Relaxed surfaces of Ni3Co10Si30 (R-3m)

Miller indices refer to the conventional cell with roughly a = 3.8 Å, c = 141.1 Å. A slab's termination, or an adsorbate's site, needn't be the most stable one. Unless it was free, the lattice is the bulk crystal's, which may come from another functional.

A (0001) slab with S added as an adsorbate (30 Co, 9 Ni, 1 S and 90 Si atoms), relaxed in r2SCAN with the first 120 atoms held:
130
Lattice="0 6.5443 0 -5.6675 3.2722 0 0 0 58.43" pbc="T T F"
Si 0 0 5.752
Si -1.889 3.272 5.752
Si -3.778 6.544 5.752
Ni -3.778 2.181 6.426
Ni 0 2.181 6.426
Ni -1.889 5.454 6.426
Si -1.889 1.091 7.209
Si -3.778 4.363 7.209
Si 0 4.363 7.209
Si -3.778 2.181 8.828
Si 0 2.181 8.828
Si -1.889 5.454 8.828
Co -1.889 1.091 9.467
Co -3.778 4.363 9.467
Co 0 4.363 9.467
Si 0 0 10.265
Si -1.889 3.272 10.265
Si -3.778 6.544 10.265
Si -1.889 1.091 11.794
Si -3.778 4.363 11.794
Si 0 4.363 11.794
Co 0 0 12.544
Co -1.889 3.272 12.544
Co -3.778 6.544 12.544
Si -3.778 2.181 13.312
Si 0 2.181 13.312
Si -1.889 5.454 13.312
Si 0 0 14.853
Si -1.889 3.272 14.853
Si -3.778 6.544 14.853
Co -3.778 2.181 15.608
Co 0 2.181 15.608
Co -1.889 5.454 15.608
Si -1.889 1.091 16.359
Si -3.778 4.363 16.359
Si 0 4.363 16.359
Si -3.778 2.181 17.909
Si 0 2.181 17.909
Si -1.889 5.454 17.909
Co -1.889 1.091 18.663
Co -3.778 4.363 18.663
Co 0 4.363 18.663
Si 0 0 19.426
Si -1.889 3.272 19.426
Si -3.778 6.544 19.426
Si -1.889 1.091 20.95
Si -3.778 4.363 20.95
Si 0 4.363 20.95
Co 0 0 21.742
Co -1.889 3.272 21.742
Co -3.778 6.544 21.742
Si -3.778 2.181 22.444
Si 0 2.181 22.444
Si -1.889 5.454 22.444
Si 0 0 24.004
Si -1.889 3.272 24.004
Si -3.778 6.544 24.004
Ni -3.778 2.181 24.804
Ni 0 2.181 24.804
Ni -1.889 5.454 24.804
Si -1.889 1.091 25.604
Si -3.778 4.363 25.604
Si 0 4.363 25.604
Si -3.778 2.181 27.164
Si 0 2.181 27.164
Si -1.889 5.454 27.164
Co -1.889 1.091 27.866
Co -3.778 4.363 27.866
Co 0 4.363 27.866
Si 0 0 28.658
Si -1.889 3.272 28.658
Si -3.778 6.544 28.658
Si -1.889 1.091 30.182
Si -3.778 4.363 30.182
Si 0 4.363 30.182
Co 0 0 30.945
Co -1.889 3.272 30.945
Co -3.778 6.544 30.945
Si -3.778 2.181 31.699
Si 0 2.181 31.699
Si -1.889 5.454 31.699
Si 0 0 33.249
Si -1.889 3.272 33.249
Si -3.778 6.544 33.249
Co -3.778 2.181 34
Co 0 2.181 34
Co -1.889 5.454 34
Si -1.889 1.091 34.755
Si -3.778 4.363 34.755
Si 0 4.363 34.755
Si -3.778 2.181 36.296
Si 0 2.181 36.296
Si -1.889 5.454 36.296
Co -1.889 1.091 37.064
Co -3.778 4.363 37.064
Co 0 4.363 37.064
Si 0 0 37.814
Si -1.889 3.272 37.814
Si -3.778 6.544 37.814
Si -1.889 1.091 39.343
Si -3.778 4.363 39.343
Si 0 4.363 39.343
Co 0 0 40.141
Co -1.889 3.272 40.141
Co -3.778 6.544 40.141
Si -3.778 2.181 40.78
Si 0 2.181 40.78
Si -1.889 5.454 40.78
Si 0 0 42.441
Si -1.889 3.272 42.441
Si -3.778 6.544 42.441
Ni -3.778 2.181 43.093
Ni 0 2.181 43.093
Ni -1.889 5.454 43.093
Si -1.889 1.091 43.848
Si -3.778 4.363 43.848
Si 0 4.363 43.848
Si -1.889 1.091 46.192
Si -3.778 4.363 46.192
Si 0 4.363 46.192
Si -1.907 3.254 46.991
Si -3.755 6.519 47.002
Si -0.005 0.069 47.058
Si -5.645 4.45 49.228
Si -1.865 2.596 49.264
Si -3.705 5.804 49.31
Si -3.734 7.969 50.102
Si -1.975 4.645 50.319
Si -0.005 5.807 50.498
S -4.306 8.604 52.104

A (0001) slab (30 Co, 9 Ni and 90 Si atoms), relaxed in r2SCAN with the first 120 atoms held:
129
Lattice="0 6.5443 0 -5.6675 3.2722 0 0 0 58.43" pbc="T T F"
Si 0 0 5.752
Si -1.889 3.272 5.752
Si -3.778 6.544 5.752
Ni -3.778 2.181 6.426
Ni 0 2.181 6.426
Ni -1.889 5.454 6.426
Si -1.889 1.091 7.209
Si -3.778 4.363 7.209
Si 0 4.363 7.209
Si -3.778 2.181 8.828
Si 0 2.181 8.828
Si -1.889 5.454 8.828
Co -1.889 1.091 9.467
Co -3.778 4.363 9.467
Co 0 4.363 9.467
Si 0 0 10.265
Si -1.889 3.272 10.265
Si -3.778 6.544 10.265
Si -1.889 1.091 11.794
Si -3.778 4.363 11.794
Si 0 4.363 11.794
Co 0 0 12.544
Co -1.889 3.272 12.544
Co -3.778 6.544 12.544
Si -3.778 2.181 13.312
Si 0 2.181 13.312
Si -1.889 5.454 13.312
Si 0 0 14.853
Si -1.889 3.272 14.853
Si -3.778 6.544 14.853
Co -3.778 2.181 15.608
Co 0 2.181 15.608
Co -1.889 5.454 15.608
Si -1.889 1.091 16.359
Si -3.778 4.363 16.359
Si 0 4.363 16.359
Si -3.778 2.181 17.909
Si 0 2.181 17.909
Si -1.889 5.454 17.909
Co -1.889 1.091 18.663
Co -3.778 4.363 18.663
Co 0 4.363 18.663
Si 0 0 19.426
Si -1.889 3.272 19.426
Si -3.778 6.544 19.426
Si -1.889 1.091 20.95
Si -3.778 4.363 20.95
Si 0 4.363 20.95
Co 0 0 21.742
Co -1.889 3.272 21.742
Co -3.778 6.544 21.742
Si -3.778 2.181 22.444
Si 0 2.181 22.444
Si -1.889 5.454 22.444
Si 0 0 24.004
Si -1.889 3.272 24.004
Si -3.778 6.544 24.004
Ni -3.778 2.181 24.804
Ni 0 2.181 24.804
Ni -1.889 5.454 24.804
Si -1.889 1.091 25.604
Si -3.778 4.363 25.604
Si 0 4.363 25.604
Si -3.778 2.181 27.164
Si 0 2.181 27.164
Si -1.889 5.454 27.164
Co -1.889 1.091 27.866
Co -3.778 4.363 27.866
Co 0 4.363 27.866
Si 0 0 28.658
Si -1.889 3.272 28.658
Si -3.778 6.544 28.658
Si -1.889 1.091 30.182
Si -3.778 4.363 30.182
Si 0 4.363 30.182
Co 0 0 30.945
Co -1.889 3.272 30.945
Co -3.778 6.544 30.945
Si -3.778 2.181 31.699
Si 0 2.181 31.699
Si -1.889 5.454 31.699
Si 0 0 33.249
Si -1.889 3.272 33.249
Si -3.778 6.544 33.249
Co -3.778 2.181 34
Co 0 2.181 34
Co -1.889 5.454 34
Si -1.889 1.091 34.755
Si -3.778 4.363 34.755
Si 0 4.363 34.755
Si -3.778 2.181 36.296
Si 0 2.181 36.296
Si -1.889 5.454 36.296
Co -1.889 1.091 37.064
Co -3.778 4.363 37.064
Co 0 4.363 37.064
Si 0 0 37.814
Si -1.889 3.272 37.814
Si -3.778 6.544 37.814
Si -1.889 1.091 39.343
Si -3.778 4.363 39.343
Si 0 4.363 39.343
Co 0 0 40.141
Co -1.889 3.272 40.141
Co -3.778 6.544 40.141
Si -3.778 2.181 40.78
Si 0 2.181 40.78
Si -1.889 5.454 40.78
Si 0 0 42.441
Si -1.889 3.272 42.441
Si -3.778 6.544 42.441
Ni -3.778 2.181 43.093
Ni 0 2.181 43.093
Ni -1.889 5.454 43.093
Si -1.889 1.091 43.848
Si -3.778 4.363 43.848
Si 0 4.363 43.848
Si -1.889 1.091 46.192
Si -3.778 4.363 46.192
Si 0 4.363 46.192
Si -1.895 3.252 46.962
Si -0.009 0.046 47.051
Si -3.758 6.561 47.106
Si -0.023 1.149 49.231
Si -1.9 2.568 49.205
Si -3.822 7.773 49.417
Si -3.629 5.512 49.473
Si -0.147 5.51 49.872
Si -1.981 4.396 50.68
